Relaxed point defects in Nb2Cu3Sb4 (P63/mmc)

Each is one defect in a periodic cell, named by the atoms that it adds and removes. Nearby atoms may have rearranged, and its site needn't be the most stable one. Unless it was free, the lattice is the bulk crystal's, which may come from another functional.

One Nb vacancy (Cu18Nb11Sb24), relaxed in r2SCAN:
53
Lattice="8.8055 0 -5.5028 -4.4028 7.6258 -5.5028 4.4028 7.6258 5.5028" pbc="T T T"
Nb 4.403 7.626 -8.316
Sb 4.41 5.208 -7.022
Sb 2.305 8.829 -7.022
Sb 6.493 8.841 -7.022
Nb 4.403 7.626 -5.594
Cu 6.674 3.663 -5.48
Cu 2.201 3.813 -5.503
Cu -0.165 7.64 -5.48
Cu 6.699 11.574 -5.48
Sb 8.809 2.326 -4.366
Sb -2.39 6.46 -4.366
Sb 6.79 14.092 -4.366
Nb -0.013 5.106 -4.159
Nb 8.793 5.062 -4.159
Sb 6.438 6.36 -4.173
Sb 2.289 6.496 -4.173
Sb 4.481 10.021 -4.173
Nb 4.428 12.71 -4.159
Sb 4.333 2.568 -4.091
Sb 8.818 10.094 -4.091
Sb 0.058 10.215 -4.091
Cu 4.403 0 -2.751
Cu -2.201 3.813 -2.751
Cu 2.222 3.896 -2.758
Nb 4.403 7.626 -2.751
Cu 8.723 7.602 -2.758
Cu 2.263 11.379 -2.758
Cu 6.543 3.872 -2.745
Cu 0.082 7.649 -2.745
Cu 6.583 11.356 -2.745
Sb 8.748 5.037 -1.412
Sb -0.012 5.157 -1.412
Sb 4.472 12.683 -1.412
Nb 4.377 2.542 -1.344
Sb 4.324 5.231 -1.33
Sb 6.516 8.756 -1.33
Sb 2.368 8.891 -1.33
Nb 8.818 10.145 -1.344
Nb 0.013 10.19 -1.344
Sb 2.016 1.16 -1.137
Sb 11.196 8.792 -1.137
Sb -0.003 12.926 -1.137
Cu 2.107 3.677 -0.022
Cu 6.604 3.813 0
Cu 0 7.626 0
Cu 8.97 7.611 -0.022
Cu 2.132 11.589 -0.022
Nb 4.403 7.626 0.092
Sb 2.312 6.411 1.519
Sb 6.5 6.423 1.519
Sb 4.396 10.044 1.519
Cu 2.201 3.813 2.751
Nb 4.403 7.626 2.814

One Cu vacancy (Cu17Nb12Sb24), relaxed in r2SCAN:
53
Lattice="8.8055 0 -5.5028 -4.4028 7.6258 -5.5028 4.4028 7.6258 5.5028" pbc="T T T"
Cu 6.548 3.897 -8.268
Nb 4.403 7.626 -8.254
Sb 4.39 5.218 -6.88
Sb 2.278 8.8 -6.906
Sb 6.473 8.827 -6.865
Cu 6.604 3.813 -5.503
Nb -4.365 7.63 -5.504
Nb 4.365 7.622 -5.502
Cu 8.772 7.631 -5.475
Cu 6.604 11.439 -5.503
Sb 8.818 2.408 -4.125
Sb 4.407 2.558 -4.138
Nb -0.003 5.042 -4.122
Nb 8.797 5.088 -4.125
Sb 2.278 6.44 -4.102
Sb 6.469 6.423 -4.132
Sb -2.278 6.452 -4.1
Sb 4.388 10.031 -4.144
Sb 0 10.172 -4.133
Sb 8.801 10.171 -4.129
Nb 4.413 12.711 -4.121
Sb 6.735 14.05 -4.14
Cu 2.201 3.813 -2.751
Nb 4.392 7.634 -2.754
Cu 8.806 7.626 -2.751
Cu 2.201 11.439 -2.751
Cu 6.66 3.729 -2.738
Cu -0.001 7.588 -2.684
Cu 6.578 11.413 -2.736
Sb 2.125 1.186 -1.401
Nb 4.406 2.584 -1.38
Sb -0.004 5.068 -1.364
Sb 8.81 5.081 -1.374
Sb 4.399 5.234 -1.384
Sb 2.305 8.818 -1.369
Sb 6.492 8.819 -1.38
Sb 11.142 8.829 -1.37
Nb -0.011 10.167 -1.381
Nb 8.814 10.164 -1.378
Sb 4.402 12.705 -1.37
Sb 0.015 12.846 -1.359
Cu 2.216 3.856 -0.005
Cu 6.589 3.856 0.004
Nb 4.403 7.626 0
Cu 8.839 7.621 -0.028
Cu 2.217 11.396 -0.004
Cu 6.59 11.395 0.005
Sb 2.314 6.433 1.38
Sb 6.501 6.433 1.369
Sb 4.406 10.017 1.384
Cu 2.227 3.838 2.736
Cu 8.806 7.663 2.684
Nb 4.413 7.617 2.754

One Sb vacancy (Cu18Nb12Sb23), relaxed in r2SCAN:
53
Lattice="8.8055 0 -5.5028 -4.4028 7.6258 -5.5028 4.4028 7.6258 5.5028" pbc="T T T"
Nb 4.439 7.652 -10.791
Cu 6.537 3.907 -8.265
Cu 0.284 7.689 -8.273
Sb 2.581 8.989 -7.433
Sb 6.284 8.994 -7.442
Sb 4.426 5.313 -7.102
Nb 4.439 7.708 -5.638
Cu -0.061 7.634 -5.506
Cu 6.657 11.48 -5.451
Cu 6.653 3.805 -5.388
Sb 6.509 6.425 -4.341
Sb 2.345 6.493 -4.341
Sb 4.464 10.075 -4.259
Sb 8.793 10.057 -4.153
Sb 0.199 10.19 -4.163
Nb 8.828 2.326 -4.095
Sb 4.293 2.615 -4.14
Nb 8.838 4.937 -4.077
Nb 0.026 5.111 -4.064
Nb 4.418 12.761 -4.074
Sb -2.354 6.407 -3.877
Sb 6.831 14.006 -3.889
Nb 4.425 7.653 -2.87
Cu 8.621 7.614 -2.798
Cu 6.655 3.885 -2.749
Cu 11.004 3.885 -2.722
Cu 2.319 4.008 -2.718
Cu 2.217 11.502 -2.694
Cu 6.666 11.543 -2.706
Cu -0.219 7.612 -2.632
Nb 4.477 2.56 -1.394
Sb 4.498 5.255 -1.395
Sb 2.312 8.754 -1.42
Sb 6.444 8.89 -1.384
Nb 0.007 10.151 -1.408
Nb 8.806 10.201 -1.374
Sb 0.143 5.092 -1.331
Sb 8.795 5.171 -1.316
Sb 4.348 12.716 -1.316
Sb -0.026 12.85 -1.273
Sb 2.067 1.349 -1.067
Sb 11.238 9.031 -1.04
Cu 6.625 3.911 0.025
Cu 8.749 7.663 -0.045
Cu 2.22 11.371 0.036
Cu 6.562 11.42 0.023
Cu 2.257 3.795 0.125
Cu 0.22 7.593 0.064
Nb 4.408 7.652 0.057
Sb 2.367 6.406 1.506
Sb 6.529 6.554 1.484
Sb 4.351 10.048 1.502
Nb 4.43 7.68 2.917
